Relaxed crystal structures

Ti3C2N (Immm), relaxed in PBEsol:
{"group": "Immm", "cell": {"a": 3.014, "b": 4.259, "c": 9.048}, "sites": [["Ti", "2a", 0, 0, 0], ["Ti", "4i", 0, 0, 0.3333], ["C", "4j", 0.5, 0, 0.1672], ["N", "2d", 0.5, 0, 0.5]]}

Ti6ON (P-31c), relaxed in r2SCAN:
{"group": "P-31c", "cell": {"a": 5.15, "c": 9.47}, "sites": [["Ti", "12i", 0.0071, 0.3307, 0.1195], ["O", "2c", "1/3", "2/3", 0.25], ["N", "2a", 0, 0, 0.25]]}
